Relaxed structures: Sc5N4

The amount of P in Sc5N4 was varied, by putting it in place of one N atom (site 1 of 2) in cells of 36 and 9 atoms. In each cell the atoms and the lattice relaxed.

P substituting for N (site 1 of 2) in Sc5N4 (R-3m), 6.25% P, relaxed in r2SCAN:
{"group": "R3m", "cell": {"a": 6.481, "c": 39.63}, "sites": [["N", "3a", 0, 0, 0.1983], ["N", "3a", 0, 0, 0.3998], ["N", "3a", 0, 0, 0.7993], ["N", "9b", 0.0005, 0.5003, 0.3997], ["N", "9b", 0.1668, 0.3337, 0.1328], ["N", "9b", 0.1669, 0.3338, 0.9332], ["N", "9b", 0.168, 0.336, 0.5321], ["P", "3a", 0, 0, 0.6022], ["Sc", "3a", 0, 0, 0.1029], ["Sc", "3a", 0, 0, 0.294], ["Sc", "3a", 0, 0, 0.5001], ["Sc", "3a", 0, 0, 0.7051], ["Sc", "3a", 0, 0, 0.8973], ["Sc", "9b", 0.0022, 0.5011, 0.4995], ["Sc", "9b", 0.011, 0.5055, 0.8961], ["Sc", "9b", 0.1668, 0.3336, 0.4362], ["Sc", "9b", 0.1673, 0.3346, 0.0392], ["Sc", "9b", 0.1837, 0.3673, 0.6314]]}

P substituting for N (site 1 of 2) in Sc5N4 (R-3m), 6.25% P, relaxed in PBEsol:
{"group": "R3m", "cell": {"a": 6.434, "c": 39.261}, "sites": [["N", "3a", 0, 0, 0.2993], ["N", "3a", 0, 0, 0.6983], ["N", "3a", 0, 0, 0.8997], ["N", "9b", 0.0004, 0.5002, 0.1002], ["N", "9b", 0.0007, 0.5003, 0.8995], ["N", "9b", 0.1668, 0.3337, 0.6329], ["N", "9b", 0.1678, 0.3357, 0.0323], ["P", "3a", 0, 0, 0.1021], ["Sc", "3a", 0, 0, 0.2051], ["Sc", "3a", 0, 0, 0.3973], ["Sc", "3a", 0, 0, 0.6028], ["Sc", "3a", 0, 0, 0.7942], ["Sc", "3a", 0, 0, 0], ["Sc", "9b", 0.0021, 0.5011, 0.9994], ["Sc", "9b", 0.0114, 0.5057, 0.396], ["Sc", "9b", 0.1668, 0.3335, 0.9361], ["Sc", "9b", 0.1673, 0.3346, 0.5391], ["Sc", "9b", 0.1833, 0.3666, 0.1316]]}

P substituting for N (site 1 of 2) in Sc5N4 (R-3m), 25% P, relaxed in r2SCAN:
9
Lattice="-3.3082 0 0 -1.6541 -2.865 0 0 -1.91 13.7156" pbc="T T T"
N -3.308 -1.91 1.15
Sc -1.654 -0.955 2.373
P -1.654 -2.865 4.109
Sc -3.308 -1.91 5.698
Sc -1.654 -2.865 8.611
N -3.308 -1.91 9.659
Sc -3.308 -3.82 11.104
N -1.654 -2.865 12.277
Sc -3.308 -1.91 13.598

P substituting for N (site 1 of 2) in Sc5N4 (R-3m), 25% P, relaxed in PBEsol:
9
Lattice="-3.2771 0 0 -1.6386 -2.8381 0 0 -1.892 13.6162" pbc="T T T"
N -3.277 -1.892 1.146
Sc -1.639 -0.946 2.344
P -1.639 -2.838 4.078
Sc -3.277 -1.892 5.661
Sc -1.639 -2.838 8.553
N -3.277 -1.892 9.592
Sc -3.277 -3.784 11.022
N -1.639 -2.838 12.194
Sc -3.277 -1.892 13.491
